Relaxed structures: amorphous SiO2/HfO2 with an oxide layer of 50% Nb and 50% Pa

Each slab has the added oxide between SiO2 below and HfO2 above. Learned potentials melted, quenched and relaxed it. DFT then relaxed only its middle, for up to 12 steps.

A slab (Hf24Nb4O116Pa4Si24), relaxed in r2SCAN:
172
Lattice="10.5 0 0 0 10.5 0 0 0 30" pbc="T T F"
O 3.967 4.629 5.279
O 3.258 1.998 5.515
O 1.226 3.705 5.571
O 4.621 7.228 5.612
Si 2.859 3.557 5.874
O 6.643 5.344 5.942
Si 5.016 5.669 6.026
O 9.648 1.973 6.343
O 9.304 4.615 6.322
O 6.356 9.007 6.277
O 3.869 9.921 6.331
O 8.404 7.239 6.38
Si 4.815 8.59 6.546
O 8.76 9.915 6.504
Si 10.417 3.417 6.553
Si 8.084 5.656 6.707
Si 3.644 0.997 6.761
Si 7.81 8.662 6.909
Si 8.967 0.831 7.291
O 5.014 1.647 7.35
O 2.965 3.715 7.486
O 4.716 5.544 7.604
O 7.546 1.38 7.85
O 2.458 1.23 7.903
O 0.539 3.223 8.072
O 4.599 8.04 8.076
O 8.011 5.58 8.336
O 2.336 6.853 8.26
Si 2.073 2.758 8.438
Si 6.07 1.26 8.497
Si 3.93 6.607 8.502
O 7.625 8.585 8.542
O 9.85 0.458 8.586
O 5.637 10.237 8.865
O 10.43 6.488 9.06
O 0.984 8.976 9.151
Si 1.244 7.378 9.372
Si 9.061 5.516 9.561
O 6.34 2.327 9.707
Si 6.629 9.17 9.661
Si 0.165 10.215 9.73
O 8.732 3.893 9.861
O 2.181 3.316 10.017
O 4.242 6.387 10.045
O 1.274 0.743 10.345
O 6.315 7.796 10.506
Si 7.652 2.876 10.566
O 7.198 10.137 10.796
O 1.828 7.225 10.894
O 4.251 9.109 10.904
O 8.708 6.109 11.034
Si 4.814 7.574 10.997
O 9.733 9.779 10.973
O 8.674 1.694 11.054
Si 1.72 3.988 11.455
O 0.251 4.655 11.543
Si 8.506 0.17 11.556
O 3.983 1.089 11.667
O 6.932 3.42 11.914
Nb 2.019 0.975 12.041
O 2.695 5.088 12.123
Si 2.626 6.708 12.235
Si 4.348 10.103 12.2
Si 9.528 5.491 12.309
O 4.212 7.106 12.416
O 1.854 2.813 12.591
O 2.954 9.909 13.037
O 8.274 0.074 13.134
O 9.976 6.799 13.13
O 5.62 9.791 13.123
O 0.761 0.366 13.179
O 8.78 4.546 13.368
O 1.912 7.312 13.523
O 4.872 3.764 13.752
Pa 6.949 3.599 14.029
Si 0.51 7.072 14.332
Nb 6.902 10.25 14.471
O 6.73 1.573 14.911
Pa 3.155 3.547 14.924
Pa 1.801 10.129 15.116
O 3.336 1.274 15.249
O 0.244 8.458 15.155
O 0.808 5.808 15.274
O 7.782 8.88 15.264
O 0.606 1.298 15.608
O 3.483 5.443 15.656
O 3.388 8.476 15.711
O 6.96 4.702 15.785
O 8.904 6.638 16.024
O 5.522 9.983 15.971
O 9.149 2.937 16.402
O 4.77 3.191 16.401
O 1.884 3.651 16.535
Si 9.962 1.569 16.736
O 9.155 0.15 16.85
Hf 4.791 1.212 16.936
Hf 8.778 4.863 17.039
Hf 1.905 5.834 16.953
O 5.441 6.769 16.998
Pa 8.991 8.401 17.049
Nb 4.681 8.48 16.99
O 1.636 9.827 17.148
Hf 5.385 4.832 17.468
O 0.658 7.277 17.924
O 6.364 1.56 18.008
O 6.979 8.649 17.991
O 0.253 4.763 18.071
O 0.207 1.81 18.234
O 3.321 4.859 18.239
O 3.179 7.477 18.236
O 4.114 9.986 18.152
O 3.357 1.957 18.325
O 7.242 4.431 18.31
O 8.753 6.443 18.466
Hf 1.785 3.33 18.717
Nb 1.66 8.884 18.811
O 10.328 9.377 19.033
O 5.338 5.299 19.554
Hf 0.008 6.091 19.82
Hf 6.936 1.627 19.887
Hf 3.555 6.211 19.913
Hf 6.851 8.997 19.933
O 8.246 10.479 19.877
Hf 10.204 0.796 19.982
Hf 3.737 0.887 19.994
Hf 7.396 5.823 19.974
O 1.754 5.016 20.074
O 1.965 10.268 20.052
O 5.559 10.498 20.208
O 1.676 2.259 20.4
O 8.82 2.295 20.391
O 1.694 7.556 20.381
O 5.27 7.699 20.404
O 5.136 2.443 20.461
O 9.003 4.954 20.508
O 8.378 7.684 20.476
O 3.472 1.146 22.063
O 6.969 1.148 22.062
O 10.468 1.145 22.059
O 3.472 6.396 22.062
O 6.965 6.396 22.064
O 10.47 6.395 22.059
O 3.473 3.673 22.254
O 6.967 3.674 22.256
O 10.472 3.671 22.254
O 3.473 8.922 22.255
O 6.968 8.924 22.253
O 10.47 8.923 22.254
Hf 1.722 2.557 22.542
Hf 5.22 2.556 22.546
Hf 8.719 2.557 22.543
Hf 1.72 7.808 22.54
Hf 5.22 7.806 22.544
Hf 8.719 7.808 22.543
Hf 3.472 5.143 23.645
Hf 6.969 5.142 23.647
Hf 10.472 5.143 23.642
Hf 3.473 10.392 23.646
Hf 6.971 10.393 23.645
Hf 10.471 10.395 23.643
O 1.716 1.188 24.016
O 5.224 1.187 24.022
O 8.722 1.187 24.018
O 1.717 6.437 24.012
O 5.22 6.435 24.02
O 8.722 6.434 24.013
O 1.723 3.995 24.069
O 5.218 3.992 24.077
O 8.72 3.993 24.069
O 1.723 9.247 24.067
O 5.221 9.244 24.073
O 8.719 9.245 24.069

A slab (Hf24Nb4O116Pa4Si24), relaxed in r2SCAN:
172
Lattice="10.5 0 0 0 10.5 0 0 0 30" pbc="T T F"
O 2.502 4.258 5.165
O 5.231 5.897 5.387
O 10.445 3.09 5.584
Si 3.899 4.96 5.815
O 7.493 2.953 6.009
O 7.966 6.501 6.044
O 4.702 3.563 6.142
Si 1.437 3.488 6.178
Si 9.06 3.06 6.524
Si 6.396 6.218 6.531
O 0.376 6.528 6.557
O 2.119 2.193 6.842
O 3.147 6.063 6.787
Si 6.14 3.351 6.891
Si 9.309 6.097 6.927
O 9.16 4.525 7.168
O 5.918 7.503 7.387
O 1.319 4.409 7.538
O 6.425 4.864 7.469
Si 1.668 5.991 7.478
O 9.197 1.808 7.557
O 5.834 2.175 7.961
O 5.696 10.062 8.126
O 3.481 0.656 8.207
Si 2.323 1.757 8.395
O 9.209 6.753 8.375
Si 6.169 8.598 8.547
Si 5.029 0.92 8.626
O 7.749 8.847 8.738
O 0.892 1.212 8.916
Si 9.854 1.72 9.04
O 1.892 6.64 8.957
Si 8.897 7.921 9.426
O 2.931 2.769 9.56
O 9.136 0.522 9.883
O 10.216 8.775 9.899
O 9.494 2.963 10.011
O 5.59 8.174 9.993
O 5.19 0.812 10.24
O 2.884 8.905 10.241
Si 2.451 7.327 10.264
O 3.75 6.335 10.376
O 8.26 7.287 10.786
Si 9.933 10.056 10.928
Si 5.035 7.017 11.01
Si 3.249 2.824 11.176
O 7.417 3.842 11.196
O 4.699 3.543 11.433
O 6.042 5.886 11.418
Si 8.701 2.906 11.457
O 1.534 7.128 11.577
Pa 4.196 9.959 11.589
O 0.542 0.463 11.698
O 3.204 1.291 11.827
Si 6.049 4.343 11.859
O 2.038 3.398 12.072
O 9.037 9.372 12.113
O 7.972 1.603 12.173
O 4.487 7.995 12.168
Si 8.249 7.953 12.263
O 9.851 3.255 12.554
O 6.802 8.305 12.908
Si 2.016 7.275 13.114
Pa 0.884 1.972 13.272
O 8.862 6.89 13.311
O 3.224 6.221 13.43
O 2.308 8.904 13.362
O 6.196 4.428 13.478
Si 8.117 1.235 13.766
O 4.511 10.014 13.9
O 9.681 0.959 14.075
O 0.869 6.824 14.09
O 7.063 0.107 14.182
Si 2.999 9.841 14.54
O 2.339 0.838 14.596
O 7.664 2.523 14.709
Nb 6.353 8.895 14.72
Si 6.439 3.545 14.852
O 4.907 2.994 14.998
O 2.19 3.882 15.025
Nb 9.712 6.855 15.006
Pa 4.018 5.372 15.153
O 5.163 7.352 15.158
O 10.143 4.984 15.284
O 7.904 8.289 15.44
O 10.399 8.377 15.786
O 0.269 2.513 15.904
Si 0.795 4.061 15.918
O 6.703 4.691 15.984
O 3.024 9.194 15.982
O 2.994 6.647 16.368
Pa 3.497 2.167 16.678
O 5.63 9.341 16.667
O 8.165 0.173 16.833
O 8.836 6.613 16.895
O 4.163 4.337 17.028
Nb 4.22 7.994 17.041
O 5.302 1.465 17.159
Hf 9.176 8.883 17.275
Hf 9.534 1.696 17.363
O 1.311 4.525 17.353
O 8.908 3.773 17.505
O 0.085 10.47 17.46
Nb 7.81 5.159 17.634
O 2.636 0.748 17.767
O 5.224 6.598 17.887
Hf 6.557 0.18 18.128
O 0.114 8.178 18.627
O 3.313 8.547 18.705
O 7.366 8.884 18.742
O 0.291 2.487 18.822
O 6.572 3.952 18.841
O 7.941 1.534 18.859
Hf 1.44 9.861 18.888
O 3.399 3.072 18.954
Hf 4.727 4.786 19.042
Hf 1.43 4.296 19.303
O 7.917 6.142 19.284
O 2.928 5.682 19.651
O 5.545 1.01 19.881
O 10.294 10.394 20.024
O 0.12 5.494 20.061
Hf 7.002 2.56 20.309
Hf 6.951 7.566 20.306
O 2.157 0.602 20.377
O 5.333 6.18 20.42
Hf 10.442 7.37 20.449
Hf 3.719 1.819 20.498
Hf 3.66 7.433 20.486
Hf 0.128 1.67 20.625
O 1.747 8.276 20.881
O 5.241 8.63 20.947
O 8.857 2.904 20.994
O 1.76 3.116 20.998
O 5.144 3.374 20.957
O 8.73 8.214 21.036
O 0.023 2.004 22.623
O 3.521 2.004 22.624
O 7.023 2.007 22.623
O 0.024 7.255 22.625
O 3.522 7.255 22.627
O 7.026 7.256 22.626
O 0.029 4.532 22.82
O 3.528 4.531 22.82
O 7.028 4.533 22.817
O 0.027 9.78 22.82
O 3.527 9.78 22.82
O 7.027 9.782 22.817
Hf 1.777 3.416 23.11
Hf 5.278 3.418 23.107
Hf 8.778 3.418 23.108
Hf 1.776 8.667 23.111
Hf 5.277 8.668 23.109
Hf 8.777 8.668 23.11
Hf 0.028 0.753 24.208
Hf 3.528 0.753 24.208
Hf 7.028 0.754 24.206
Hf 0.029 6.003 24.21
Hf 3.529 6.001 24.21
Hf 7.029 6.002 24.209
O 1.774 2.046 24.583
O 5.275 2.047 24.579
O 8.775 2.047 24.579
O 1.78 4.854 24.635
O 5.28 4.856 24.634
O 8.779 4.856 24.633
O 1.774 7.296 24.585
O 5.275 7.297 24.581
O 8.777 7.297 24.583
O 1.778 10.105 24.634
O 5.279 10.106 24.633
O 8.777 10.106 24.633

A slab (Hf24Nb4O116Pa4Si24), relaxed in r2SCAN:
172
Lattice="10.5 0 0 0 10.5 0 0 0 29" pbc="T T F"
O 4.016 4.548 5.048
O 9.2 5.596 5.119
O 5.059 8.904 5.128
O 1.372 5.433 5.167
O 3.246 7.139 5.227
O 6.581 5.103 5.254
O 7.426 7.683 5.293
O 5.934 2.507 5.411
O 7.062 10.428 5.366
O 8.515 2.015 5.515
O 2.529 9.743 5.506
Si 2.9 5.617 5.635
O 0.161 3.307 5.687
Si 5.436 4.038 5.719
Si 7.759 6.128 5.702
O 0.315 0.647 5.817
Si 0.003 4.905 5.841
Si 3.629 8.592 5.799
Si 6.535 8.962 5.794
Si 7.073 1.446 5.945
Si 9.963 1.967 6.217
Si 1.467 10.311 6.59
O 5.168 4.098 7.334
O 2.956 5.472 7.26
O 7.894 6.068 7.313
O 0.84 8.974 7.309
O 10.377 5.223 7.439
O 3.792 8.636 7.435
O 6.391 8.9 7.433
O 7.075 1.338 7.563
O 2.117 0.875 7.664
O 9.82 1.981 7.837
O 5.305 6.587 7.794
O 4.625 1.343 8.143
Si 4.356 5.309 8.058
Si 5.158 8.145 8.176
Si 9.157 5.873 8.292
O 9.583 7.444 8.643
Si 10.489 8.769 8.692
Si 6.069 1.344 8.804
Si 3.202 1.005 8.865
O 9.632 10.13 9.018
Si 9.78 1.237 9.293
O 6.246 2.691 9.692
O 8.977 5.159 9.703
O 4.122 5.44 9.662
O 3.255 10.104 9.73
O 6.196 0.069 9.801
O 5.276 8.011 9.791
O 1.099 8.518 9.834
O 2.92 2.251 9.873
O 0.592 1.417 10.224
O 8.636 1.911 10.249
Si 4.539 6.744 10.573
Si 2.441 8.983 10.586
O 0.98 3.992 10.745
Si 1.639 2.495 10.866
Si 7.279 2.504 10.919
O 3.173 7.54 10.985
O 7.505 3.988 11.571
Pa 9.942 5.133 11.624
O 5.595 6.131 11.639
Nb 6.266 10.07 11.684
O 7.67 8.933 11.754
O 6.656 1.448 11.973
O 2.003 9.612 12
O 2.008 2.289 12.424
Si 6.752 5.251 12.375
O 0.541 6.571 12.498
O 4.758 9.288 12.492
O 8.097 6.152 12.602
O 10.158 3.638 13.236
O 10.146 9.101 13.456
O 6.113 4.518 13.627
Pa 1.576 8.355 13.605
O 6.614 10.039 13.818
O 3.512 7.305 13.934
Pa 8.276 8.318 13.905
O 8.074 2.025 14.122
Hf 1.791 2.947 14.298
O 3.596 4.084 14.317
O 6.32 7.533 14.372
Si 9.291 2.97 14.487
Nb 5 8.847 14.507
Si 5.176 3.897 14.781
O 3.141 9.725 14.848
O 10.484 1.974 15.096
O 5.517 2.402 15.176
Hf 6.872 0.977 15.347
O 9.063 7.039 15.254
O 1.328 7.152 15.294
O 1.325 4.612 15.402
O 2.671 1.73 15.529
O 8.933 4.154 15.503
O 8.594 10.014 15.526
Pa 3.175 6.016 15.707
Si 2.583 0.218 16.036
O 5.217 4.972 16.013
O 5.449 9.997 16.001
O 1.035 10.194 16.009
Hf 10.219 5.663 16.121
O 4.449 7.704 16.265
Nb 9.846 0.528 16.54
O 7.939 1.429 16.981
O 3.232 0.071 17.553
O 3.392 5.464 17.708
O 0.51 6.784 17.683
O 10.207 1.942 17.786
O 9.843 4.647 17.803
Hf 4.608 8.895 17.93
O 6.603 3.581 17.973
Hf 5.601 5.217 18.143
O 10.102 9.921 18.143
Hf 8.469 3.238 18.244
O 7.217 6.357 18.15
O 6.575 9.373 18.294
O 2.665 8.077 18.35
Nb 0.813 8.327 18.81
O 5.048 7.282 19.119
O 5.04 1.775 19.388
O 9.284 7.506 19.407
Hf 10.181 5.675 19.538
Hf 7.254 7.829 19.465
Hf 6.699 0.61 19.563
Hf 3.298 0.94 19.6
Hf 10.412 0.935 19.618
O 8.393 1.739 19.648
Hf 3.059 6.151 19.634
O 1.584 1.937 19.66
O 1.504 4.82 19.95
O 4.654 4.828 19.924
O 8.641 4.424 19.989
O 4.676 9.838 19.951
O 1.36 9.908 19.985
O 8.143 9.68 20.144
O 1.231 7.266 20.237
O 3.136 0.583 21.67
O 6.639 0.582 21.668
O 10.136 0.582 21.673
O 3.137 5.831 21.658
O 6.639 5.832 21.658
O 10.137 5.831 21.657
O 3.138 3.302 21.857
O 6.635 3.303 21.858
O 10.136 3.303 21.859
O 3.137 8.557 21.862
O 6.636 8.555 21.861
O 10.137 8.556 21.863
Hf 1.387 4.417 22.139
Hf 4.886 4.416 22.141
Hf 8.385 4.418 22.14
Hf 1.387 9.67 22.155
Hf 4.888 9.668 22.152
Hf 8.387 9.669 22.153
Hf 3.136 7.078 23.244
Hf 6.636 7.078 23.244
Hf 10.136 7.077 23.244
Hf 3.137 1.833 23.252
Hf 6.636 1.831 23.251
Hf 10.135 1.835 23.253
O 1.388 0.537 23.629
O 4.891 0.534 23.626
O 8.385 0.536 23.629
O 1.386 5.782 23.614
O 4.888 5.782 23.615
O 8.389 5.783 23.614
O 1.387 2.979 23.669
O 4.885 2.977 23.672
O 8.384 2.978 23.67
O 1.387 8.223 23.673
O 4.885 8.223 23.674
O 8.384 8.223 23.673

A slab (Hf24Nb4O116Pa4Si24), relaxed in r2SCAN:
172
Lattice="10.5 0 0 0 10.5 0 0 0 30" pbc="T T F"
O 6.726 3.791 5.239
O 4.233 2.712 5.309
O 1.91 1.123 5.698
O 9.252 4.657 5.735
Si 5.255 3.833 5.924
O 4.84 5.424 5.902
O 0.233 6.815 6.052
O 0.331 9.541 6.074
Si 3.357 1.663 6.225
Si 7.985 3.82 6.266
O 4.16 0.255 6.452
O 8.543 8.26 6.527
O 8.288 2.269 6.585
Si 10.364 5.351 6.69
Si 10.164 8.204 6.687
Si 1.011 0.326 6.8
O 1.026 4.237 6.833
O 6.202 9.382 6.926
O 4.175 7.852 7.059
Si 4.406 6.244 7.268
Si 4.647 9.438 7.306
O 10.489 1.35 7.505
O 2.946 2.609 7.506
O 5.408 3.419 7.52
Si 7.622 9.087 7.58
O 7.623 4.59 7.657
O 3.037 5.492 7.659
Si 8.918 1.454 7.823
Si 2.288 4.052 7.834
O 8.337 10.475 7.917
O 1.908 10.267 8.024
O 9.9 5.67 8.222
O 10.433 8.205 8.301
Si 6.268 4.406 8.51
O 5.475 5.844 8.477
O 4.267 9.809 8.847
O 7.386 8.302 8.965
O 8.599 2.178 9.221
Si 10.288 6.881 9.228
Si 2.851 10.389 9.34
O 1.989 3.851 9.427
O 3.106 1.424 9.751
O 1.266 6.732 9.88
O 6.03 4.084 10.069
O 0.546 1.831 10.213
Si 2.032 2.471 10.287
O 9.091 7.002 10.348
Si 7.549 7.598 10.419
Si 9.558 2.383 10.558
O 3.773 5.831 10.553
O 2.304 9.647 10.658
Si 5.295 5.309 10.944
O 6.417 6.5 10.861
O 9.736 3.969 10.959
Si 2.319 6.365 11.065
O 7.382 8.765 11.53
O 4.686 9.184 11.623
O 2.46 2.684 11.831
O 9.152 1.603 11.926
O 1.438 5.282 11.91
Si 3.093 9.127 12.01
O 2.61 7.573 12.088
Si 10.475 4.706 12.209
O 4.995 4.546 12.34
Si 6.114 9.419 12.346
O 6.362 0.477 12.664
O 9.492 5.609 13.057
Si 2.022 2.979 13.335
O 0.433 3.48 13.274
O 2.776 9.924 13.356
O 6.886 5.766 13.536
O 5.985 8.578 13.775
Si 4.58 4.469 13.908
Pa 9.7 1.58 14.011
O 3.031 3.975 14.022
O 8.189 3.124 14.111
O 1.703 1.654 14.23
Hf 6.338 1.426 14.454
Nb 8.267 5.052 14.473
O 5.478 3.266 14.596
O 4.632 5.955 14.58
O 8.267 0.364 14.733
Nb 6.135 7.113 14.885
O 4.743 0.399 15.044
Nb 2.877 0.337 15.228
O 8.084 7.103 15.178
O 9.652 5.121 15.893
O 10.034 2.095 16.033
O 1.953 9.449 15.985
O 7.008 5.077 16.144
O 6.791 1.738 16.385
O 5.731 7.76 16.592
O 4.05 4.291 16.691
O 2.899 1.313 16.865
Hf 5.825 3.568 16.979
O 1.383 4.275 17.108
O 8.441 9.003 17.053
Nb 10.201 3.722 17.192
Pa 8.534 6.781 17.363
O 2.5 6.987 17.392
Pa 8.381 0.448 17.542
Hf 1.634 8.688 17.914
O 8.462 2.445 18.186
O 0.2 10.236 18.248
O 8.956 4.901 18.336
Pa 3.191 5.244 18.315
O 10.426 7.281 18.339
O 5.209 2.216 18.432
Hf 5.248 8.559 18.434
O 3.527 9.63 18.39
O 6.314 10.296 18.538
O 5.665 4.659 18.689
Hf 3.495 1.206 18.831
O 7.128 7.175 18.84
O 0.173 3.176 19.015
O 4.441 6.892 19.215
O 3.148 3.213 19.49
O 8.55 10.425 19.725
O 1.804 5.354 19.999
O 1.559 8.545 19.951
O 1.853 1.147 20.116
Hf 8.735 3.41 20.061
Hf 5.526 3.247 20.27
Hf 0.428 6.853 20.34
Hf 0.105 10.282 20.255
Hf 6.039 6.338 20.386
Hf 6.66 0.06 20.522
O 7.205 2.064 20.507
Hf 1.363 3.144 20.529
O 5.761 8.621 20.521
O 7.228 4.686 20.592
O 4.737 1.292 20.777
O 9.973 1.763 20.937
O 9.945 4.927 20.927
O 4.598 4.977 20.977
O 9.766 8.45 20.962
O 0.641 3.264 22.526
O 5.891 3.266 22.526
O 0.639 6.754 22.527
O 5.89 6.756 22.527
O 0.637 10.255 22.524
O 5.887 10.26 22.522
O 3.364 3.256 22.726
O 8.612 3.258 22.72
O 3.361 6.754 22.727
O 8.611 6.757 22.724
O 3.359 10.252 22.72
O 8.61 10.258 22.714
Hf 4.473 1.504 23.008
Hf 9.725 1.508 23.006
Hf 4.478 5.006 23.014
Hf 9.728 5.007 23.01
Hf 4.473 8.504 23.01
Hf 9.724 8.507 23.007
Hf 1.889 3.254 24.113
Hf 7.139 3.256 24.11
Hf 1.888 6.752 24.115
Hf 7.139 6.757 24.113
Hf 1.886 10.25 24.111
Hf 7.138 10.256 24.106
O 0.591 1.508 24.48
O 3.031 1.499 24.533
O 5.842 1.51 24.479
O 8.283 1.504 24.531
O 0.594 5.007 24.488
O 3.037 5.002 24.539
O 5.845 5.01 24.489
O 8.287 5.005 24.533
O 0.591 8.504 24.483
O 3.032 8.504 24.538
O 5.843 8.511 24.481
O 8.284 8.51 24.532

A slab (Hf24Nb4O116Pa4Si24), relaxed in r2SCAN:
172
Lattice="10.5 0 0 0 10.5 0 0 0 30" pbc="T T F"
O 2.177 1.953 5.008
O 4.917 3.121 5.27
O 10.025 1.533 5.426
O 7.594 2.522 5.522
O 1.139 9.95 5.528
O 7.888 10.375 5.655
Si 1.027 1.058 5.786
Si 3.613 2.255 5.781
O 4.228 0.771 5.955
Si 8.544 1.323 6.071
Si 6.32 3.353 6.107
O 6.665 4.953 6.114
O 7.317 7.693 6.052
O 0.892 7.412 6.266
O 9.104 5.886 6.388
O 3.289 8.769 6.406
O 0.946 4.78 6.609
Si 1.653 8.799 6.575
Si 7.544 6.204 6.694
Si 7.343 9.203 6.655
Si 0.102 6.146 6.916
Si 4.272 9.977 6.924
O 5.803 9.532 7.047
O 3.107 3.1 7.081
O 1.308 1.248 7.392
O 6.145 2.661 7.585
Si 2.081 4.221 7.616
O 8.712 1.345 7.715
O 8.376 9.32 7.935
O 3.034 5.487 7.972
O 1.35 9.315 8.117
O 3.615 0.023 8.309
O 7.179 6.339 8.273
Si 2.012 0.276 8.503
O 10.498 6.438 8.496
Si 8.544 0.18 8.839
O 1.514 3.553 9.037
Si 6.442 2.434 9.184
O 7.226 1.008 9.498
O 7.008 3.94 9.562
Si 6.653 5.543 9.597
Si 3.429 5.801 9.555
O 5.052 5.956 9.692
O 2.311 6.957 9.89
Si 0.675 7.052 9.895
O 9.542 0.085 10.016
O 1.589 0.49 10.007
O 5.175 2.293 10.172
O 0.48 8.551 10.499
Si 2.001 3.451 10.622
O 3.051 4.691 10.676
Si 0.41 10.126 10.691
O 7.531 6.102 10.825
O 10.29 6.199 10.943
O 2.896 2.226 11.214
Si 4.457 2.019 11.593
O 0.694 3.464 11.6
Si 8.871 6.26 11.731
O 0.294 0.258 12.149
O 4.845 0.576 12.224
O 8.704 7.732 12.385
O 4.878 3.062 12.779
O 9.006 5.054 12.797
O 3.804 8.844 12.949
O 6.536 9.195 12.956
Si 5.058 9.828 13.241
Pa 9.885 3.208 13.274
Si 7.963 8.649 13.482
Si 0.045 10.262 13.666
O 8.97 9.893 13.809
O 1.089 9.091 13.943
O 8.167 2.751 14.047
O 2.066 6.335 13.993
Si 4.335 2.977 14.311
Nb 2.698 8.011 14.311
O 2.928 2.231 14.398
O 0.227 1.155 14.486
O 4.591 7.178 14.838
O 7.863 7.795 14.847
O 0.725 3.811 14.903
O 4.126 4.495 14.898
O 4.983 10.116 14.865
O 6.825 4.876 14.991
O 5.442 2.207 15.301
Hf 2.149 5.111 15.658
Nb 5.47 5.876 15.792
Hf 1.54 1.994 15.871
Hf 7.084 3.12 15.974
O 2.271 8.188 16.089
O 2.67 0.383 16.268
O 8.869 2.187 16.383
Nb 8.452 7.878 16.675
O 7.332 9.806 16.716
O 9.915 9.245 16.775
Pa 4.981 0.178 16.922
O 2.507 3.466 16.88
O 9.25 6.313 16.87
O 1.08 5.892 17.034
O 6.605 6.875 17.039
O 3.827 5.881 17.054
Nb 8.772 0.509 17.16
O 5.87 4.205 17.254
O 0.407 0.986 17.446
Hf 1.599 9.635 17.433
O 6.873 1.58 17.733
O 3.748 9.245 17.849
O 3.994 1.699 18.077
Pa 3.976 3.932 18.546
O 0.143 3.493 18.631
Hf 3.577 7.122 18.743
O 8.366 7.967 18.729
Pa 0.108 5.547 18.836
O 1.669 8.027 18.832
O 8.9 0.424 19.023
Hf 6.911 6.314 19.029
O 5.459 7.948 19.063
O 2.424 5.316 19.191
O 8.575 5.25 19.263
O 1.817 0.132 19.374
O 5.08 5.506 19.417
O 5.391 0.166 19.53
Hf 0.194 1.786 19.626
Hf 7.099 1.343 19.91
Hf 3.572 1.06 20.065
O 2.119 2.631 20.103
O 5.275 2.733 20.107
O 8.795 2.527 20.268
Hf 8.87 8.634 20.599
O 0.031 7.08 20.741
Hf 1.717 8.834 20.71
Hf 5.455 8.929 20.739
O 3.465 7.26 20.77
O 7.11 7.197 20.868
O 10.455 9.751 20.885
O 7.299 9.912 20.871
O 3.56 9.78 21.063
O 0.114 4.485 21.568
O 3.604 4.455 21.714
O 7.101 4.474 21.691
O 6.977 1.928 21.93
O 0.216 1.952 21.87
O 3.642 1.899 21.953
Hf 1.86 3.457 22.111
Hf 5.356 3.482 22.137
Hf 8.848 3.468 22.096
O 1.826 7.899 22.536
O 5.328 7.898 22.53
O 8.841 7.895 22.535
Hf 0.098 6.362 22.734
Hf 3.598 6.365 22.733
Hf 7.103 6.363 22.732
O 1.847 5.376 23.231
O 5.348 5.379 23.23
O 8.847 5.372 23.24
O 1.831 10.47 23.212
O 5.337 10.471 23.201
O 8.831 10.466 23.215
Hf 3.578 1.071 23.75
Hf 0.077 1.068 23.76
Hf 7.079 1.07 23.761
O 1.837 2.406 23.915
O 5.335 2.406 23.917
O 8.838 2.402 23.933
Hf 1.834 8.802 24.341
Hf 5.335 8.807 24.336
Hf 8.837 8.798 24.343
O 0.088 7.547 24.479
O 3.587 7.551 24.473
O 7.088 7.553 24.47
O 0.083 9.988 25.061
O 3.59 9.993 25.053
O 7.077 9.991 25.061
